Relaxed crystal structures

Cd3Zn8SnTe12 (P1), relaxed in HSEsol:
{"group": "P1", "cell": {"a": 9.792, "b": 7.686, "c": 9.822, "alpha": 97.74, "beta": 93.5, "gamma": 82.18}, "sites": [["Sn", "1a", 0.5482, 0.5119, 0.6215], ["Cd", "1a", 0.659, 0.2575, 0.1737], ["Cd", "1a", 0.0805, -0.0064, 0.0885], ["Cd", "1a", 0.1647, 0.7473, 0.6602], ["Zn", "1a", 0.4052, 0.0015, 0.4057], ["Zn", "1a", 0.3354, 0.2346, 0.8294], ["Zn", "1a", 0.5087, 0.7483, 0.0028], ["Zn", "1a", 0.2386, 0.4947, 0.2318], ["Zn", "1a", 0.9286, 0.496, 0.9239], ["Zn", "1a", 0.8224, 0.7501, 0.3429], ["Zn", "1a", -0.0046, 0.2563, 0.5069], ["Zn", "1a", 0.7558, 0.0028, 0.7537], ["Te", "1a", 0.6014, 0.9273, 0.2313], ["Te", "1a", 0.5181, 0.1301, 0.642], ["Te", "1a", 0.7187, 0.7076, 0.8416], ["Te", "1a", 0.4285, 0.4409, 0.0459], ["Te", "1a", 0.2861, 0.9284, 0.8962], ["Te", "1a", 0.8542, 0.1959, 0.9704], ["Te", "1a", 0.1099, 0.4209, 0.731], ["Te", "1a", 0.0098, 0.6744, 0.1528], ["Te", "1a", 0.1853, 0.2015, 0.3188], ["Te", "1a", 0.9288, 0.9471, 0.5555], ["Te", "1a", 0.7661, 0.4469, 0.4165], ["Te", "1a", 0.3354, 0.6963, 0.4381]]}

PbCd3Zn8Te12 (P1), relaxed in HSEsol:
{"group": "P1", "cell": {"a": 9.889, "b": 7.669, "c": 9.9, "alpha": 97.75, "beta": 94.99, "gamma": 82.19}, "sites": [["Pb", "1a", 0.5774, 0.5021, 0.5944], ["Cd", "1a", 0.6632, 0.2475, 0.1616], ["Cd", "1a", 0.084, 0.0001, 0.0873], ["Cd", "1a", 0.1606, 0.7506, 0.6652], ["Zn", "1a", 0.4123, -0.0001, 0.4111], ["Zn", "1a", 0.3311, 0.2426, 0.8349], ["Zn", "1a", 0.5046, 0.7508, 0.0076], ["Zn", "1a", 0.2421, 0.4978, 0.2377], ["Zn", "1a", 0.9235, 0.4992, 0.9204], ["Zn", "1a", 0.8344, 0.7519, 0.3325], ["Zn", "1a", 0.0069, 0.2487, 0.5029], ["Zn", "1a", 0.7518, 0.0012, 0.7493], ["Te", "1a", 0.6029, 0.9263, 0.2355], ["Te", "1a", 0.5115, 0.1393, 0.6507], ["Te", "1a", 0.7087, 0.7119, 0.8462], ["Te", "1a", 0.4272, 0.4438, 0.0528], ["Te", "1a", 0.2848, 0.9344, 0.8991], ["Te", "1a", 0.8552, 0.1941, 0.9639], ["Te", "1a", 0.1049, 0.4232, 0.7324], ["Te", "1a", 0.0168, 0.6776, 0.1465], ["Te", "1a", 0.1939, 0.1993, 0.3203], ["Te", "1a", 0.9255, 0.9481, 0.5552], ["Te", "1a", 0.7938, 0.4374, 0.3889], ["Te", "1a", 0.3307, 0.702, 0.4491]]}

HgCd3Zn8Te12 (P1), relaxed in HSEsol:
{"group": "P1", "cell": {"a": 9.804, "b": 7.595, "c": 9.804, "alpha": 97.57, "beta": 95.7, "gamma": 82.43}, "sites": [["Hg", "1a", 0.5863, 0.4993, 0.5863], ["Cd", "1a", 0.664, 0.2499, 0.164], ["Cd", "1a", 0.086, 0, 0.0859], ["Cd", "1a", 0.1641, 0.7501, 0.664], ["Zn", "1a", 0.4177, 0.0002, 0.4163], ["Zn", "1a", 0.3334, 0.2507, 0.8326], ["Zn", "1a", 0.5044, 0.7499, 0.0026], ["Zn", "1a", 0.2475, 0.4998, 0.2456], ["Zn", "1a", 0.9174, 0.5, 0.9163], ["Zn", "1a", 0.8335, 0.7504, 0.3326], ["Zn", "1a", 0.0045, 0.25, 0.5029], ["Zn", "1a", 0.7471, 0, 0.7451], ["Te", "1a", 0.6027, 0.9257, 0.2331], ["Te", "1a", 0.5165, 0.1756, 0.6474], ["Te", "1a", 0.6946, 0.697, 0.8236], ["Te", "1a", 0.4265, 0.4469, 0.0555], ["Te", "1a", 0.2862, 0.941, 0.8972], ["Te", "1a", 0.8526, 0.1906, 0.9637], ["Te", "1a", 0.1026, 0.426, 0.7332], ["Te", "1a", 0.0168, 0.6756, 0.1473], ["Te", "1a", 0.1946, 0.1968, 0.3236], ["Te", "1a", 0.9264, 0.947, 0.5554], ["Te", "1a", 0.7863, 0.4408, 0.3969], ["Te", "1a", 0.3527, 0.691, 0.464]]}

BaCd3Zn8Te12 (P1), relaxed in HSEsol:
{"group": "P1", "cell": {"a": 9.852, "b": 7.702, "c": 9.874, "alpha": 98.05, "beta": 92.87, "gamma": 82.06}, "sites": [["Ba", "1a", 0.5047, 0.5199, 0.669], ["Cd", "1a", 0.6707, 0.2614, 0.1788], ["Cd", "1a", 0.0807, -0.0132, 0.0902], ["Cd", "1a", 0.1538, 0.7528, 0.6504], ["Zn", "1a", 0.4048, -0.0012, 0.4026], ["Zn", "1a", 0.3359, 0.2147, 0.8325], ["Zn", "1a", 0.5195, 0.7509, 0.013], ["Zn", "1a", 0.2411, 0.4908, 0.2269], ["Zn", "1a", 0.9383, 0.4912, 0.9238], ["Zn", "1a", 0.8246, 0.7375, 0.3429], ["Zn", "1a", -0.0052, 0.2625, 0.4995], ["Zn", "1a", 0.761, 0, 0.7556], ["Te", "1a", 0.6073, 0.9303, 0.236], ["Te", "1a", 0.5168, 0.0946, 0.646], ["Te", "1a", 0.7318, 0.7102, 0.8525], ["Te", "1a", 0.4365, 0.4334, 0.0427], ["Te", "1a", 0.2876, 0.9104, 0.8966], ["Te", "1a", 0.8613, 0.1934, 0.9691], ["Te", "1a", 0.1186, 0.4159, 0.727], ["Te", "1a", 0.0135, 0.6686, 0.1526], ["Te", "1a", 0.189, 0.1989, 0.3144], ["Te", "1a", 0.9254, 0.9521, 0.5508], ["Te", "1a", 0.7646, 0.4477, 0.4231], ["Te", "1a", 0.3303, 0.6969, 0.4302]]}

Cd3Zn8BeTe12 (P1), relaxed in HSEsol:
{"group": "P1", "cell": {"a": 9.691, "b": 7.504, "c": 9.691, "alpha": 97.44, "beta": 95.75, "gamma": 82.56}, "sites": [["Be", "1a", 0.5884, 0.5026, 0.5842], ["Cd", "1a", 0.6639, 0.2573, 0.1709], ["Cd", "1a", 0.0865, -0.0025, 0.0858], ["Cd", "1a", 0.173, 0.7487, 0.6608], ["Zn", "1a", 0.4235, 0.0012, 0.4203], ["Zn", "1a", 0.3402, 0.2572, 0.8261], ["Zn", "1a", 0.5064, 0.7487, -0.0069], ["Zn", "1a", 0.2532, 0.5, 0.253], ["Zn", "1a", 0.9119, 0.5004, 0.9122], ["Zn", "1a", 0.8293, 0.7471, 0.3355], ["Zn", "1a", -0.0021, 0.255, 0.5044], ["Zn", "1a", 0.7435, 0.0002, 0.7404], ["Te", "1a", 0.6027, 0.9248, 0.2277], ["Te", "1a", 0.5261, 0.2098, 0.639], ["Te", "1a", 0.684, 0.6819, 0.7976], ["Te", "1a", 0.4261, 0.4504, 0.0552], ["Te", "1a", 0.2882, 0.9485, 0.8948], ["Te", "1a", 0.8495, 0.1879, 0.9649], ["Te", "1a", 0.103, 0.4287, 0.7335], ["Te", "1a", 0.0155, 0.67, 0.15], ["Te", "1a", 0.1932, 0.1943, 0.3273], ["Te", "1a", 0.9304, 0.9445, 0.5553], ["Te", "1a", 0.7673, 0.4482, 0.4171], ["Te", "1a", 0.3802, 0.6768, 0.4757]]}

CaCd3Zn8Te12 (P1), relaxed in HSEsol:
{"group": "P1", "cell": {"a": 9.885, "b": 7.644, "c": 9.884, "alpha": 97.77, "beta": 95.4, "gamma": 82.21}, "sites": [["Ca", "1a", 0.582, 0.5015, 0.5898], ["Cd", "1a", 0.6642, 0.2474, 0.1616], ["Cd", "1a", 0.0848, 0.0009, 0.0867], ["Cd", "1a", 0.1595, 0.7509, 0.6653], ["Zn", "1a", 0.4133, -0.0008, 0.4142], ["Zn", "1a", 0.3306, 0.2446, 0.8356], ["Zn", "1a", 0.5038, 0.7512, 0.0086], ["Zn", "1a", 0.2426, 0.4992, 0.2408], ["Zn", "1a", 0.921, 0.5001, 0.9196], ["Zn", "1a", 0.8356, 0.7509, 0.3311], ["Zn", "1a", 0.0074, 0.2482, 0.502], ["Zn", "1a", 0.7491, -0.0001, 0.7488], ["Te", "1a", 0.6027, 0.9268, 0.2366], ["Te", "1a", 0.5118, 0.1535, 0.6513], ["Te", "1a", 0.7022, 0.7065, 0.8403], ["Te", "1a", 0.4264, 0.4445, 0.0551], ["Te", "1a", 0.2845, 0.9358, 0.8992], ["Te", "1a", 0.8543, 0.1927, 0.9637], ["Te", "1a", 0.1033, 0.4238, 0.7332], ["Te", "1a", 0.0172, 0.6784, 0.1458], ["Te", "1a", 0.1949, 0.198, 0.3214], ["Te", "1a", 0.9245, 0.9481, 0.5555], ["Te", "1a", 0.7951, 0.4374, 0.3883], ["Te", "1a", 0.3361, 0.6982, 0.4552]]}

MgCd3Zn8Te12 (P1), relaxed in HSEsol:
{"group": "P1", "cell": {"a": 9.8, "b": 7.592, "c": 9.799, "alpha": 97.59, "beta": 95.64, "gamma": 82.41}, "sites": [["Mg", "1a", 0.5858, 0.5005, 0.586], ["Cd", "1a", 0.6642, 0.251, 0.1648], ["Cd", "1a", 0.0859, -0.0003, 0.0858], ["Cd", "1a", 0.1649, 0.7497, 0.6635], ["Zn", "1a", 0.4174, 0.0001, 0.4165], ["Zn", "1a", 0.3343, 0.2498, 0.832], ["Zn", "1a", 0.505, 0.75, 0.0025], ["Zn", "1a", 0.2471, 0.5, 0.2455], ["Zn", "1a", 0.9174, 0.5003, 0.9163], ["Zn", "1a", 0.8334, 0.7498, 0.3327], ["Zn", "1a", 0.0044, 0.2502, 0.5028], ["Zn", "1a", 0.7472, -0.0002, 0.7454], ["Te", "1a", 0.6029, 0.926, 0.2329], ["Te", "1a", 0.5177, 0.178, 0.6463], ["Te", "1a", 0.6942, 0.6957, 0.8218], ["Te", "1a", 0.4264, 0.447, 0.0552], ["Te", "1a", 0.2865, 0.9408, 0.8972], ["Te", "1a", 0.8526, 0.1908, 0.9641], ["Te", "1a", 0.1032, 0.4257, 0.7333], ["Te", "1a", 0.0166, 0.6755, 0.1473], ["Te", "1a", 0.1944, 0.1967, 0.3235], ["Te", "1a", 0.9271, 0.9465, 0.5554], ["Te", "1a", 0.7847, 0.4416, 0.3995], ["Te", "1a", 0.355, 0.6892, 0.464]]}
